Relaxed crystal structures

Hf2CS (P63/mmc), relaxed in r2SCAN+rVV10:
{"group": "P6_3/mmc", "cell": {"a": 3.368, "c": 11.993}, "sites": [["Hf", "4f", "1/3", "2/3", 0.5998], ["C", "2a", 0, 0, 0], ["S", "2c", "1/3", "2/3", 0.25]]}

HfTaC2 (R-3m), relaxed in r2SCAN+rVV10:
{"group": "R-3m", "cell": {"a": 3.202, "c": 15.748}, "sites": [["Hf", "3a", 0, 0, 0], ["Ta", "3b", 0, 0, 0.5], ["C", "6c", 0, 0, 0.2468]]}

HfNb2C3 (P-3m1), relaxed in r2SCAN+rVV10:
{"group": "P-3m1", "cell": {"a": 3.201, "c": 7.823}, "sites": [["Hf", "1a", 0, 0, 0], ["Nb", "2d", "1/3", "2/3", 0.34], ["C", "1b", 0, 0, 0.5], ["C", "2d", "1/3", "2/3", 0.8281]]}

HfNbC2 (R-3m), relaxed in r2SCAN+rVV10:
{"group": "R-3m", "cell": {"a": 3.212, "c": 15.781}, "sites": [["Hf", "3a", 0, 0, 0], ["Nb", "3b", 0, 0, 0.5], ["C", "6c", 0, 0, 0.2477]]}

HfTa2C3 (Immm), relaxed in r2SCAN+rVV10:
{"group": "Immm", "cell": {"a": 3.186, "b": 4.502, "c": 9.565}, "sites": [["Hf", "2a", 0, 0, 0], ["Ta", "4i", 0, 0, 0.3349], ["C", "2d", 0.5, 0, 0.5], ["C", "4j", 0.5, 0, 0.1701]]}

Hf3C2N (P-3m1), relaxed in r2SCAN+rVV10:
{"group": "P-3m1", "cell": {"a": 3.251, "c": 7.961}, "sites": [["Hf", "1a", 0, 0, 0], ["Hf", "2d", "1/3", "2/3", 0.3288], ["C", "2d", "1/3", "2/3", 0.8281], ["N", "1b", 0, 0, 0.5]]}

HfZrC2 (P4/mmm), relaxed in r2SCAN+rVV10:
{"group": "P4/mmm", "cell": {"a": 3.3, "c": 4.667}, "sites": [["Hf", "1a", 0, 0, 0], ["Zr", "1d", 0.5, 0.5, 0.5], ["C", "1b", 0, 0, 0.5], ["C", "1c", 0.5, 0.5, 0]]}

Hf2Cr2C3 (C2/m), relaxed in r2SCAN+rVV10:
{"group": "C2/m", "cell": {"a": 10.66, "b": 3.137, "c": 5.196, "beta": 109.58}, "sites": [["Hf", "4i", 0.39, 0, 0.1654], ["Cr", "4i", 0.1549, 0, 0.3366], ["C", "2a", 0, 0, 0], ["C", "4i", 0.2456, 0, 0.7361]]}
